Relaxed point defects in Ba2Lu2O5 (Ima2)

Each is one defect in a periodic cell, named by the atoms that it adds and removes. Nearby atoms may have rearranged, and its site needn't be the most stable one. Unless it was free, the lattice is the bulk crystal's, which may come from another functional.

One O vacancy (Ba20Lu20O49, charge +1, atomic moments summing to 0.3 μB), relaxed in r2SCAN:
89
Lattice="-8.2748 3.1561 9.1983 8.2748 3.1561 9.1983 -8.2748 9.4683 -3.0661" pbc="T T T"
O -6.017 9.84 -0.159
O -2.23 3.572 -0.098
Lu -8.288 9.463 -0.031
O -8.103 7.919 1.52
O -8.464 10.998 1.53
O -0.173 1.666 1.554
O -4.126 8.555 2.239
O -2.225 5.868 2.812
O -6.003 5.925 2.908
Ba -1.817 3.241 3.12
Lu -0.026 6.382 3.083
Ba -10.055 9.338 3.084
Ba -6.492 9.577 3.078
Ba -1.794 9.63 3.062
Lu -4.104 6.712 3.235
O 0.194 4.72 4.498
O -8.09 7.85 4.607
O -0.213 7.849 4.575
O -8.453 11.073 4.587
O -4.118 7.187 5.282
O -12.415 11.729 5.302
O -2.264 9.871 5.935
O 2.272 2.743 5.956
O -6.011 3.569 5.976
O -2.259 3.554 5.964
O -10.54 9.065 5.975
O -6.006 9.86 5.992
Lu 0.009 3.148 6.093
Ba -6.482 6.19 6.112
Lu -8.272 9.471 6.107
Lu 0.001 9.474 6.098
Ba -6.494 12.502 6.135
Ba -1.795 12.472 6.148
Ba -1.792 6.168 6.187
Ba 1.783 6.438 6.159
Lu -4.138 2.729 6.324
Lu 4.138 3.594 6.326
Lu -4.127 9.023 6.307
Lu -12.421 9.892 6.311
O 0.197 4.716 7.628
O -0.193 7.923 7.645
O -8.459 11.031 7.643
O 0.187 11.023 7.639
O -8.483 4.713 7.657
O -8.09 7.952 7.728
O 4.145 4.068 8.371
O -4.13 8.564 8.356
O -12.426 10.357 8.357
O -2.274 5.911 9.005
O 2.272 6.72 9.024
O -6.017 12.247 9.029
O -2.271 12.227 8.997
O -10.545 13.026 9.029
O -6.038 5.92 9.061
Lu -8.294 6.237 9.101
Ba -6.454 9.672 9.148
Ba -6.484 3.269 9.216
Ba -1.78 3.285 9.199
Lu 0.002 6.316 9.166
Ba 1.773 9.342 9.211
Ba -10.086 9.368 9.158
Ba -1.784 9.595 9.207
Lu -8.292 12.634 9.158
Lu 4.15 5.896 9.401
Lu -4.148 6.74 9.392
Lu -12.411 12.181 9.393
Lu -4.139 13.06 9.39
O 0.182 4.768 10.712
O -0.193 7.863 10.716
O -8.47 11.042 10.691
O -8.088 14.168 10.727
O 4.118 5.423 11.442
O -4.136 7.196 11.439
O -4.136 13.517 11.439
O -6.053 9.84 12.041
O -2.279 9.861 12.118
Lu -0.004 9.468 12.228
Ba -6.443 6.111 12.319
Ba -1.784 6.19 12.271
Ba 1.773 6.448 12.267
Ba -6.49 12.507 12.257
Lu -4.164 9.035 12.444
O -0.186 7.926 13.79
O -8.079 14.236 13.781
O -4.154 8.58 14.492
O -6.02 12.213 15.134
O -2.264 5.924 15.161
Lu 0.005 6.311 15.29
Ba -1.795 9.606 15.292

One Ba vacancy (Ba19Lu20O50, charge -2), loosely relaxed in r2SCAN:
89
Lattice="-8.2748 3.1561 9.1983 8.2748 3.1561 9.1983 -8.2748 9.4683 -3.0661" pbc="T T T"
O -2.294 3.546 -0.167
Lu -8.177 9.47 -0.082
O -6.005 9.918 0.188
O -8.098 7.926 1.528
O -8.493 11.01 1.524
O -0.21 1.663 1.579
O -4.102 8.561 2.257
O -6.014 5.932 2.867
O -2.273 5.903 2.913
Ba -10.068 9.361 3.031
Ba -6.495 9.6 3.024
Ba -1.781 3.265 3.054
Ba -1.748 9.612 3.075
Lu -4.138 6.741 3.277
O 0.207 4.741 4.566
O -0.178 7.829 4.584
O -8.106 7.856 4.585
O -8.477 11.073 4.576
O -4.136 7.204 5.328
O -12.329 11.72 5.253
O -6 3.612 5.76
O -2.285 3.562 5.942
O -2.25 9.855 5.944
O 2.264 2.768 6.009
O -10.593 9.104 6.007
O -6.021 9.847 6.005
Lu -0.02 3.146 6.085
Ba -1.768 6.191 6.124
Ba 1.776 6.416 6.126
Ba -10.072 6.463 6.143
Lu -8.316 9.463 6.086
Lu 0.069 9.488 6.085
Ba -6.498 12.472 6.119
Ba -1.547 12.49 6.115
Ba -6.501 6.189 6.166
Lu -4.183 2.76 6.329
Lu 4.167 3.556 6.346
Lu -4.119 9.05 6.335
Lu -12.476 9.972 6.331
O 0.185 4.691 7.641
O -8.553 4.776 7.555
O -8.163 7.932 7.646
O -0.159 7.885 7.619
O -8.472 11.021 7.632
O 0.132 10.921 7.728
O 4.2 3.971 8.403
O -4.085 8.625 8.391
O -12.439 10.347 8.41
O -6.025 6.188 8.927
O -2.257 5.902 8.962
O 2.279 6.676 9.011
O -6.002 12.189 9.01
O -10.534 13.021 9.037
O -2.25 12.25 9.076
Ba -1.811 3.28 9.192
Lu -8.206 6.243 9.153
Lu -0.009 6.302 9.151
Ba -10.063 9.288 9.176
Ba 1.777 9.312 9.211
Ba -6.515 9.54 9.168
Ba -1.75 9.644 9.182
Lu -8.261 12.611 9.153
Lu 4.147 5.823 9.386
Lu -4.11 6.77 9.381
Lu -12.412 12.188 9.408
Lu -4.138 13.049 9.379
O 0.193 4.75 10.7
O -8.115 7.86 10.697
O -0.195 7.862 10.698
O -8.453 11.064 10.707
O -8.05 14.179 10.685
O 4.127 5.42 11.441
O -4.119 7.18 11.445
O -4.157 13.544 11.418
O -6.001 9.838 12.089
O -2.282 9.878 12.092
Ba 1.776 6.455 12.248
Lu -8.282 9.453 12.212
Lu -0.015 9.47 12.231
Ba -6.496 6.178 12.258
Ba -1.762 6.168 12.31
Ba -6.484 12.473 12.262
Lu -4.132 9.012 12.465
O -8.148 14.137 13.681
O -0.214 7.906 13.754
O -4.14 8.543 14.512
O -2.259 5.893 15.083
O -5.996 12.156 15.113
Lu 0.096 6.317 15.322

One Lu vacancy (Ba20Lu19O50, charge -3), loosely relaxed in r2SCAN:
89
Lattice="-8.2748 3.1561 9.1983 8.2748 3.1561 9.1983 -8.2748 9.4683 -3.0661" pbc="T T T"
O -2.337 3.619 -0.273
O -6.038 9.849 -0.215
Lu -8.376 9.424 -0.076
O -0.426 1.549 1.488
O -8.08 7.916 1.519
O -8.511 11.019 1.469
O -4.137 8.634 2.216
O -5.958 5.922 2.827
O -2.322 5.919 2.82
Lu -8.202 6.291 3.045
Lu -0.075 6.291 3.045
Ba -10.051 9.251 3.028
Ba -6.52 9.642 3.008
Ba -1.835 3.295 3.067
Lu -4.138 6.798 3.257
O -8.534 11.064 4.52
O 0.119 4.744 4.554
O -8.072 7.866 4.561
O -0.204 7.867 4.56
O -4.136 7.211 5.308
O -12.412 11.74 5.335
O -6.045 9.878 5.786
O -2.23 9.875 5.78
O -10.546 9.084 5.885
O 2.214 2.79 6.039
Lu -0.023 3.166 6.047
O -5.957 3.619 6.004
O -2.316 3.616 5.995
Lu 4.137 3.68 5.979
Ba -6.446 12.482 5.954
Ba -1.827 12.48 5.956
Ba -9.951 6.469 6.144
Ba 1.676 6.466 6.142
Lu -8.273 9.497 6.056
Lu -0.004 9.497 6.056
Lu -4.138 9.122 6.214
Lu -12.413 9.889 6.316
Lu -4.137 2.7 6.355
Ba -6.367 6.231 6.42
Ba -1.906 6.227 6.418
O -8.49 4.691 7.621
O 0.215 4.691 7.622
O -8.122 7.947 7.641
O -0.152 7.947 7.64
O -8.449 11.03 7.6
O 0.175 11.03 7.601
O 4.139 4.028 8.176
O -4.136 8.878 8.213
O -12.412 10.38 8.361
O 2.339 6.778 8.934
O -10.511 13.003 8.977
Lu -8.174 12.58 9.122
Ba -6.479 3.386 9.214
Ba -1.795 3.384 9.213
O -2.013 5.949 9.175
O -6.261 5.953 9.185
Lu -8.358 6.291 9.186
Lu 0.085 6.29 9.186
Ba -10.029 9.363 9.174
Ba -6.391 9.384 9.248
Ba -1.884 9.384 9.25
Ba 1.753 9.364 9.175
O -5.987 12.083 9.181
O -2.289 12.081 9.176
Lu 4.138 5.826 9.256
Lu -12.412 12.223 9.357
Lu -4.138 12.985 9.373
O 0.425 4.705 10.687
O -8.239 7.84 10.731
O -0.036 7.839 10.731
O -8.47 11.071 10.717
O -8.038 14.175 10.668
O 4.138 5.303 11.322
O -4.137 13.517 11.414
Ba -6.476 6.174 12.06
Ba -1.8 6.174 12.061
O -6.023 9.692 12.104
O -2.254 9.69 12.098
Ba -6.498 12.407 12.226
Ba -10.028 12.798 12.206
Ba 1.836 6.451 12.264
Lu -4.138 9.014 12.732
O -4.138 6.951 12.879
O -8.015 14.221 13.719
O -0.12 7.899 13.751
O -4.137 8.986 14.819
O -6.008 12.242 15.087
O -2.216 5.945 15.232
Lu 0.022 6.322 15.246

One interstitial O atom (Ba20Lu20O51, charge -2), loosely relaxed in r2SCAN:
91
Lattice="-8.2748 3.1561 9.1983 8.2748 3.1561 9.1983 -8.2748 9.4683 -3.0661" pbc="T T T"
O -5.945 9.97 -0.171
O -2.231 3.559 -0.073
Lu -8.208 9.52 -0.057
O -0.096 1.676 1.512
O -8.052 7.955 1.504
O -4.118 8.633 2.215
O -5.926 5.847 2.775
O -2.314 5.847 2.777
Ba -1.822 3.192 3.045
Lu -8.153 6.326 3.029
Lu -0.086 6.325 3.028
Ba -6.472 9.697 3.031
Ba -10.039 9.299 3.066
Lu -4.121 6.763 3.175
O -0.163 1.575 4.582
O 0.071 4.777 4.575
O -7.902 7.919 4.565
O -0.334 7.918 4.565
O -8.453 11.094 4.558
O -4.12 7.237 5.214
O -12.393 11.763 5.365
O 2.277 2.862 5.895
O -10.519 9.084 5.906
O -5.975 9.989 5.943
O -2.265 9.981 5.944
O -5.983 3.599 6.047
O -2.257 3.6 6.023
Ba 1.79 6.445 5.997
Lu -0.012 3.191 6.087
Lu -8.211 9.509 6.087
Lu -0.024 9.511 6.088
Lu 4.155 3.711 6.234
Ba -6.444 6.217 6.163
Ba -1.795 6.216 6.162
Lu -4.122 9.084 6.212
Ba -6.459 12.596 6.157
Ba -1.781 12.594 6.154
Lu -12.397 9.9 6.313
Lu -4.118 2.762 6.38
O -8.453 4.738 7.642
O 0.213 4.736 7.643
O -8.061 7.95 7.617
O -0.173 7.949 7.618
O -8.501 11.068 7.614
O 0.265 11.068 7.617
O -4.124 8.503 8.187
O 4.155 4.118 8.287
O -12.394 10.351 8.363
O -6.118 12.372 8.91
O -2.124 12.367 8.896
O -5.983 5.924 8.988
O -2.262 5.923 8.976
O -10.572 13.122 9.01
Lu -8.244 6.366 9.142
Lu 0.002 6.365 9.141
O 2.265 6.716 9.138
Lu -8.308 12.675 9.14
Ba -6.489 3.325 9.178
Ba -1.753 3.325 9.183
Ba -9.991 9.333 9.163
Ba 1.757 9.337 9.167
Lu -4.121 6.777 9.333
Ba -6.358 9.726 9.269
Ba -1.885 9.726 9.267
Lu 4.155 5.877 9.43
Lu -12.395 12.209 9.359
Lu -4.119 12.729 9.546
O -4.118 10.742 10.502
O 0.128 4.833 10.71
O -8.021 7.924 10.684
O -0.22 7.922 10.684
O -8.47 11.113 10.704
O -4.119 7.428 11.317
O 4.158 5.235 11.41
O -4.119 13.602 11.48
Ba 1.861 6.343 12.236
Lu -4.118 9.353 12.217
Ba -10.043 12.854 12.234
Ba -6.457 6.332 12.263
Ba -1.787 6.33 12.267
Ba -6.474 12.458 12.261
O -6.193 9.819 12.442
O -2.044 9.814 12.447
O 0.196 4.734 13.779
O -0.028 7.933 13.774
O -8.067 14.251 13.756
O -4.122 8.67 14.387
O -2.246 6.015 15.084
O -6 12.242 15.098
Ba -1.756 9.601 15.198
Lu 0.047 6.348 15.287

One interstitial Ba atom (Ba21Lu20O50, charge +2), loosely relaxed in r2SCAN:
91
Lattice="-8.2748 3.1561 9.1983 8.2748 3.1561 9.1983 -8.2748 9.4683 -3.0661" pbc="T T T"
O -6.017 9.898 -0.243
O -2.247 3.455 -0.132
Lu -8.227 9.409 -0.05
O -0.117 1.542 1.452
O -8.055 7.886 1.506
O -8.475 10.997 1.485
O -4.151 8.962 2.193
Ba -1.525 3.086 2.828
O -2.43 5.934 2.831
O -5.876 5.924 2.869
Lu -0.058 6.278 3.019
Ba -10.03 9.244 3.033
Lu -4.154 7.099 3.054
Ba -6.557 9.685 3.078
Ba -4.113 4.358 4.245
O -0.009 4.709 4.549
O -8.091 7.827 4.571
O -0.211 7.825 4.573
O -8.54 11.044 4.559
O -4.14 7.19 5.165
O -12.425 11.645 5.654
O -6.024 9.848 5.9
O -2.265 9.846 5.903
O 2.194 2.838 5.984
O -10.554 8.985 6.039
Lu -0.101 3.145 6.088
O -5.832 3.498 6.056
O -2.464 3.485 6.099
Ba -6.52 6.255 6.147
Ba 1.763 6.369 6.108
Lu -8.325 9.446 6.08
Lu 0.033 9.449 6.08
Ba -6.539 12.467 6.096
Ba -1.757 12.467 6.093
Ba -1.767 6.27 6.179
Lu -4.146 9.025 6.255
Lu 4.126 3.566 6.364
Lu -12.424 9.76 6.523
Lu -4.159 2.412 6.666
O -8.412 4.702 7.598
O 0.122 4.704 7.6
O -8.056 7.893 7.625
O -0.231 7.897 7.629
O -8.454 10.978 7.64
O 0.167 10.977 7.644
O -4.144 8.57 8.3
O 4.127 4.021 8.421
O -12.422 10.245 8.581
O -10.548 13.049 8.945
O -5.996 5.914 8.981
O -2.29 5.922 8.999
O -6.025 12.27 9.027
O -2.266 12.277 9.016
Lu -8.204 6.287 9.105
Lu -0.069 6.287 9.114
O 2.234 6.622 9.065
Lu -8.336 12.569 9.145
Ba -6.506 3.294 9.228
Ba -1.79 3.298 9.223
Ba -10.032 9.25 9.194
Ba 1.74 9.251 9.196
Ba -6.495 9.607 9.169
Ba -1.799 9.607 9.173
Lu -12.419 12.227 9.305
Lu -4.147 6.764 9.367
Lu -4.147 13.075 9.426
Lu 4.128 5.848 9.451
O 0.117 4.709 10.661
O -8.09 7.821 10.699
O -0.194 7.822 10.703
O -8.503 11.04 10.703
O -8.101 14.152 10.686
O -4.15 7.222 11.421
O -4.145 13.377 11.511
O 4.132 5.544 11.584
Ba 1.527 6.265 12.065
O -6.075 9.784 12.141
O -2.229 9.794 12.107
Lu 0.022 9.439 12.217
Ba -6.54 12.394 12.229
Ba -6.429 6.194 12.316
Ba -1.867 6.188 12.303
Ba -10.014 12.832 12.277
Lu -4.148 9.041 12.459
O -0.054 7.867 13.746
O -8.022 14.201 13.756
O -4.143 8.524 14.493
O -2.22 5.981 15.193
O -6.017 12.138 15.235
Lu 0.066 6.299 15.284
Ba -1.783 9.527 15.317

One interstitial Lu atom (Ba20Lu21O50, charge +3), loosely relaxed in r2SCAN:
91
Lattice="-8.2748 3.1561 9.1983 8.2748 3.1561 9.1983 -8.2748 9.4683 -3.0661" pbc="T T T"
O -6.026 9.711 -0.194
O -2.648 3.78 0.004
Lu -8.396 9.5 -0.032
Lu -4.145 5.172 0.873
O -0.272 1.643 1.537
O -8.171 7.94 1.527
O -4.138 8.743 2.328
O -5.594 5.825 2.398
O -2.698 5.816 2.393
Ba -6.555 9.636 3.007
Ba 1.784 2.938 3.084
Ba -1.764 3.339 3.091
Ba -10.087 9.407 3.128
Lu -4.141 6.931 3.366
O -0.234 1.574 4.58
O 0.096 4.795 4.569
O -8.022 7.831 4.563
O -0.253 7.831 4.562
O -8.409 11.071 4.578
O -4.138 7.061 5.451
O -12.412 11.704 5.486
O 2.234 2.757 5.813
O -10.526 9.113 6.006
O -5.996 9.796 5.976
O -2.282 9.795 5.962
Lu 0.006 3.186 6.104
O -6.027 3.557 6.129
O -2.249 3.556 6.121
Lu -8.207 9.433 6.057
Lu -0.073 9.435 6.056
Ba -6.498 12.401 6.107
Ba -1.78 12.403 6.11
Lu 4.135 3.507 6.213
Ba -6.523 6.162 6.204
Ba -1.754 6.161 6.208
Ba -10.08 6.472 6.174
Ba 1.801 6.473 6.166
Lu -4.138 8.96 6.334
Lu -4.138 2.751 6.482
Lu -12.413 9.852 6.471
O -8.308 11.047 7.608
O 0.027 11.049 7.607
O -8.589 4.75 7.673
O 0.315 4.75 7.671
O -8.112 7.898 7.662
O -0.166 7.9 7.66
O 4.137 3.768 8.272
O -4.136 8.495 8.388
O -12.417 10.025 8.68
O -10.528 12.867 8.996
O -6.051 5.887 9.1
O -2.221 5.889 9.094
Ba -9.72 9.505 9.089
Ba 1.435 9.514 9.085
O -5.959 12.226 9.071
O -2.323 12.225 9.064
Ba -6.544 3.237 9.215
Ba -1.732 3.242 9.215
Lu -8.193 6.309 9.202
Lu -0.067 6.311 9.201
O 2.615 6.93 9.222
Ba -6.363 9.634 9.189
Ba -1.91 9.633 9.193
Lu -8.161 12.656 9.168
Lu 4.127 5.512 9.381
Lu -4.135 6.675 9.425
Lu -12.414 12.087 9.444
Lu -4.14 13.119 9.484
O 0.269 4.797 10.736
O -8.097 7.904 10.708
O -0.183 7.903 10.707
O -8.384 11.093 10.726
O 4.138 5.448 11.465
O -4.136 7.178 11.461
O -4.138 13.581 11.531
Lu -8.088 9.497 12.223
Lu -0.181 9.496 12.221
O -5.977 9.893 12.165
O -2.295 9.89 12.157
Ba -9.998 12.793 12.208
Ba -1.783 6.095 12.279
Ba 1.764 6.489 12.292
Ba -6.465 12.566 12.325
Lu -4.136 8.998 12.514
O 0.23 4.729 13.781
O -0.096 7.951 13.766
O -8.142 14.229 13.776
O -4.139 8.584 14.563
O -2.239 5.914 15.009
O -6.029 12.274 15.21
Lu -0.01 6.343 15.302

O in place of one Ba atom (Ba19Lu20O51, charge -2), loosely relaxed in r2SCAN:
90
Lattice="-8.2748 3.1561 9.1983 8.2748 3.1561 9.1983 -8.2748 9.4683 -3.0661" pbc="T T T"
O -2.327 3.636 -0.08
Lu -8.14 9.466 -0.068
O -5.984 9.935 0.19
O -8.067 7.913 1.545
O -8.448 10.993 1.543
O -0.246 1.672 1.622
O -4.104 8.526 2.262
O -5.999 5.91 2.88
O -2.258 5.914 2.99
Ba -10.026 9.374 3.033
Ba -6.461 9.611 3.038
Ba -1.787 3.263 3.089
Ba -1.743 9.552 3.086
Lu -4.136 6.726 3.318
O 0.247 4.723 4.573
O -0.138 7.788 4.616
O -8.075 7.864 4.592
O -8.424 11.071 4.588
O -12.36 11.783 5.267
O -4.15 7.177 5.375
O -5.958 3.573 5.69
O -2.246 3.53 5.954
Ba -10.139 6.625 6.019
O -10.58 9.204 5.982
O -5.999 9.839 6.049
O -2.224 9.795 5.987
O 2.312 2.774 6.051
Lu 0.026 3.139 6.091
Ba -1.751 6.166 6.138
Ba 1.798 6.383 6.148
Lu -8.268 9.478 6.098
Lu 0.107 9.452 6.095
Ba -6.456 12.475 6.122
Ba -6.499 6.16 6.192
Ba -1.537 12.396 6.2
Lu -4.158 2.744 6.319
Lu -12.485 10.022 6.325
Lu 4.224 3.551 6.356
Lu -4.104 9.027 6.378
O -9.11 4.815 7.542
O -8.201 7.888 7.625
O -0.122 7.864 7.641
O 0.208 4.68 7.652
O 0.187 10.9 7.742
O -8.441 11.004 7.652
O -7.704 4.38 7.931
O 4.251 3.944 8.42
O -4.042 8.645 8.438
O -12.444 10.363 8.407
O -2.235 5.88 8.96
O 2.296 6.638 9.05
O -5.979 12.156 9.031
O -6.047 6.377 9.076
O -2.225 12.217 9.09
O -10.504 12.988 9.056
Ba -1.786 3.259 9.19
Lu -8.257 6.266 9.189
Lu 0.008 6.28 9.17
Ba -10.067 9.332 9.189
Ba 1.811 9.279 9.232
Ba -6.506 9.485 9.188
Ba -1.694 9.628 9.194
Lu -8.228 12.59 9.166
Lu 4.175 5.799 9.407
Lu -4.074 6.783 9.409
Lu -12.399 12.191 9.42
Lu -4.116 13.013 9.403
O 0.211 4.721 10.711
O -0.187 7.845 10.726
O -8.162 7.851 10.707
O -8.439 11.05 10.729
O -8.003 14.164 10.699
O -4.123 13.506 11.444
O 4.144 5.379 11.461
O -4.053 7.16 11.473
O -5.99 9.795 12.067
Ba -6.479 6.191 12.22
Ba 1.806 6.434 12.246
Lu -8.273 9.435 12.231
Lu 0.019 9.455 12.25
O -2.253 9.884 12.178
Ba -1.729 6.135 12.329
Ba -6.455 12.435 12.263
Lu -4.115 8.998 12.46
O -8.167 14.056 13.658
O -0.18 7.925 13.825
O -4.127 8.535 14.505
O -2.26 5.805 15.018
O -5.962 12.135 15.104
Lu 0.1 6.255 15.312

O in place of one Ba atom (Ba19Lu20O51, charge -4), loosely relaxed in r2SCAN:
90
Lattice="-8.2748 3.1561 9.1983 8.2748 3.1561 9.1983 -8.2748 9.4683 -3.0661" pbc="T T T"
O -2.936 3.909 -0.654
Lu -7.868 9.751 -0.425
O -5.865 9.884 0.557
O -0.979 1.6 1.397
O -8.031 7.896 1.476
O -4.017 8.471 2.319
O -6.008 5.91 2.846
Ba -10.004 9.371 2.781
O -2.214 5.884 2.912
Ba -6.471 9.521 3.028
Ba -1.794 3.257 3.101
Ba -1.704 9.55 3.07
Lu -4.106 6.652 3.289
O -0.123 1.624 4.426
O -8.111 7.859 4.535
O -8.467 11.047 4.526
O 0.241 4.782 4.63
O -0.121 7.797 4.56
O -4.115 7.136 5.328
O -12.362 11.713 5.262
O -5.998 3.598 5.734
O -10.59 9.123 5.908
O -2.227 9.734 5.923
O -2.267 3.507 5.962
Ba -6.568 6.21 6.043
Lu -8.388 9.431 6.04
Ba -1.673 12.38 6
O 2.275 2.742 6.126
Lu -0.01 3.124 6.079
Ba -1.73 6.174 6.101
Lu 0.108 9.478 6.076
O -6.004 9.779 6.084
Ba -6.53 12.409 6.097
Ba 1.817 6.406 6.165
Lu -4.192 2.75 6.339
Ba -10.097 6.465 6.254
Lu -12.461 9.945 6.321
Lu 4.174 3.546 6.381
Lu -4.1 8.965 6.377
O -8.5 4.728 7.591
O 0.173 4.661 7.636
O -8.277 7.929 7.624
O -0.11 7.875 7.602
O -8.515 11.019 7.582
O 0.191 11.005 7.647
O 4.15 3.962 8.418
O -3.965 8.67 8.447
O -12.443 10.357 8.387
O -5.896 6.512 8.454
O -2.281 5.853 8.86
O -6.043 12.171 8.949
O 2.153 6.583 9.113
Ba -6.521 9.423 9.053
Lu -8.262 12.569 9.142
O -10.505 13.019 9.112
Ba -1.828 3.251 9.169
Lu -0.062 6.284 9.153
Ba -10.05 9.204 9.15
Ba 1.788 9.306 9.228
Ba -1.679 9.755 9.158
O -2.443 12.162 9.226
Lu -7.847 5.934 9.338
Lu -4.087 6.764 9.349
Lu 4.042 5.817 9.421
Lu -4.226 13.101 9.385
Lu -12.351 12.138 9.475
O -6.63 4.782 10.612
O 0.114 4.722 10.695
O -8.06 7.717 10.717
O -0.241 7.837 10.697
O -8.407 11.012 10.694
O -8.036 14.148 10.681
O -4.02 7.229 11.411
O -4.193 13.537 11.445
O 4.088 5.525 11.52
O -2.245 9.929 12.048
O -5.976 9.788 12.074
Ba 1.72 6.458 12.224
Lu -8.229 9.394 12.184
Lu -0.051 9.472 12.203
Ba -6.473 12.416 12.25
Ba -1.76 6.141 12.343
Lu -4.07 9.046 12.425
Ba -6.232 6.28 12.532
O -8.107 14.082 13.64
O -0.244 7.866 13.734
O -4.145 8.462 14.441
O -5.978 12.127 15.09
O -2.259 5.845 15.165
Lu 0.135 6.304 15.329

O in place of one Ba atom (Ba19Lu20O51, charge -3, atomic moments summing to 0.9 μB), loosely relaxed in r2SCAN:
90
Lattice="-8.2748 3.1561 9.1983 8.2748 3.1561 9.1983 -8.2748 9.4683 -3.0661" pbc="T T T"
O -2.487 3.693 -0.429
Lu -8.188 9.561 -0.219
O -5.948 9.863 0.382
O -1.12 1.635 1.437
O -8.066 7.924 1.483
O -4.056 8.542 2.302
O -5.999 5.934 2.836
O -2.235 5.953 2.917
Ba -10.035 9.348 2.924
Ba -6.49 9.564 2.987
Ba -1.84 3.343 3.157
Lu -4.123 6.72 3.293
O -0.199 1.605 4.501
O -8.466 11.06 4.55
O 0.229 4.762 4.6
O -0.106 7.803 4.562
O -8.102 7.855 4.553
O -4.13 7.149 5.347
O -12.339 11.736 5.279
O -5.979 3.612 5.74
O -2.221 9.74 5.865
O 2.273 2.755 6.035
O -2.272 3.56 5.99
O -10.577 9.12 5.977
O -6.005 9.814 6.013
Ba -1.6 12.371 5.95
Lu -0.007 3.135 6.089
Ba -6.528 6.203 6.131
Ba -1.729 6.202 6.114
Ba 1.822 6.399 6.135
Lu -8.324 9.443 6.059
Lu 0.112 9.465 6.064
Ba -6.486 12.441 6.105
Ba -10.082 6.466 6.171
Lu 4.181 3.533 6.34
Lu -4.104 9.01 6.319
Lu -12.454 9.97 6.334
Lu -4.178 2.766 6.351
O -8.545 4.748 7.526
O 0.214 4.674 7.638
O -8.185 7.917 7.632
O -0.101 7.861 7.594
O -8.453 11.014 7.602
O 0.097 10.918 7.685
O 4.189 3.946 8.386
O -4.024 8.659 8.384
O -12.429 10.34 8.411
O -5.977 6.341 8.71
O -2.234 5.895 8.912
O -5.975 12.168 8.988
Lu 0.02 6.29 9.143
O 2.284 6.63 9.051
Ba -6.507 9.47 9.113
Lu -8.228 12.584 9.137
O -10.499 13.006 9.061
Ba -1.796 3.273 9.178
Lu -8.143 6.109 9.212
Ba -10.042 9.256 9.15
Ba 1.784 9.326 9.203
Ba -1.709 9.652 9.184
Lu -4.082 6.78 9.327
O -2.281 12.16 9.27
Lu 4.17 5.794 9.41
Lu -12.374 12.161 9.446
Lu -4.125 13.06 9.385
O -7.281 4.629 10.583
O 0.189 4.73 10.687
O -8.118 7.771 10.719
O -0.183 7.849 10.683
O -8.389 11.031 10.688
O -8.018 14.162 10.661
O -4.067 7.174 11.399
O -4.154 13.559 11.431
O 4.117 5.461 11.492
O -5.97 9.793 12.062
O -2.251 9.874 12.068
Ba 1.783 6.457 12.217
Lu -8.236 9.422 12.194
Lu -0.009 9.471 12.21
Ba -6.449 12.435 12.235
Ba -9.97 12.716 12.246
Ba -1.738 6.145 12.301
Ba -6.374 6.199 12.393
Lu -4.09 8.997 12.427
O -8.084 14.094 13.632
O -0.203 7.875 13.717
O -4.126 8.488 14.461
O -2.246 5.849 15.11
O -5.96 12.137 15.107
Lu 0.146 6.305 15.292

O in place of one Lu atom (Ba20Lu19O51, charge -1), loosely relaxed in r2SCAN:
90
Lattice="-8.2748 3.1561 9.1983 8.2748 3.1561 9.1983 -8.2748 9.4683 -3.0661" pbc="T T T"
O -2.346 3.667 -0.163
O -8.583 9.382 0.895
O -0.287 1.751 1.546
O -7.939 8.241 1.614
O -8.232 10.644 1.613
O -4.218 8.72 2.106
O -2.334 5.948 2.903
O -6.05 6.041 2.859
Ba 1.693 2.895 3.003
Ba -1.831 3.315 3.022
Ba -1.794 9.589 3.1
Lu -4.174 6.91 3.202
Ba -10.047 9.372 3.247
Ba -6.336 9.627 3.398
O 0.158 4.653 4.54
O -0.167 7.758 4.629
O -8.09 7.872 4.632
O -8.44 11.106 4.622
O -4.185 7.541 5.186
O -12.458 11.681 5.171
O -5.96 3.616 5.838
O -2.152 9.764 5.799
O 2.249 2.749 5.944
O -2.236 3.478 5.92
O -10.549 9.114 5.97
Ba 1.757 6.417 6.121
Lu 0.032 9.442 6.073
O -6.044 9.881 6.112
Lu -4.139 2.657 6.208
Lu 0.009 3.215 6.17
Ba -6.37 6.312 6.245
Ba -1.925 6.311 6.161
Ba -10.04 6.466 6.195
Lu -8.278 9.501 6.181
Ba -6.435 12.5 6.225
Lu 4.158 3.588 6.256
Lu -12.442 9.924 6.291
Ba -1.731 12.412 6.368
Lu -4.049 9.319 6.59
O -8.547 4.72 7.637
O -0.232 7.835 7.635
O 0.203 4.675 7.657
O -8.144 7.983 7.687
O 0.16 10.845 7.672
O -8.461 11.054 7.681
O -3.575 11.179 8.032
O 4.18 4.029 8.287
O -4.053 8.139 8.333
O -12.475 10.545 8.283
O -6.161 5.969 8.911
O 2.276 6.712 9.035
O -10.402 12.937 9.133
O -2.201 5.82 9.17
Lu -8.346 6.324 9.158
Lu 0.002 6.295 9.192
Ba -10.088 9.431 9.238
Ba 1.768 9.377 9.152
Ba -6.377 9.491 9.243
Ba -1.781 9.514 9.177
Lu -12.337 12.412 9.237
Lu -8.246 12.621 9.23
Ba -1.837 3.252 9.27
Lu 4.138 5.83 9.341
O -6.106 12.233 9.298
Lu -4.186 12.785 9.261
Ba -6.57 3.326 9.372
Lu -4.203 6.373 9.61
O 0.275 4.748 10.739
O -8.102 7.904 10.7
O -0.145 7.904 10.718
O -8.472 11.069 10.776
O -4.769 4.449 11.041
O 4.167 5.186 11.343
O -4.015 13.413 11.324
O -4.176 7.335 11.484
O -2.22 9.958 12.008
O -6.013 9.884 12.124
Lu -8.27 9.454 12.243
Ba -6.474 12.5 12.224
Ba -1.808 6.148 12.267
Ba 1.837 6.443 12.261
Lu -0.003 9.445 12.301
Lu -4.11 9.125 12.478
O 0.219 4.77 13.775
O -0.222 7.943 13.755
O -8.019 14.223 13.758
O -4.104 8.625 14.519
O -2.264 5.892 15.045
O -5.981 12.139 15.186
Lu 0.018 6.333 15.317
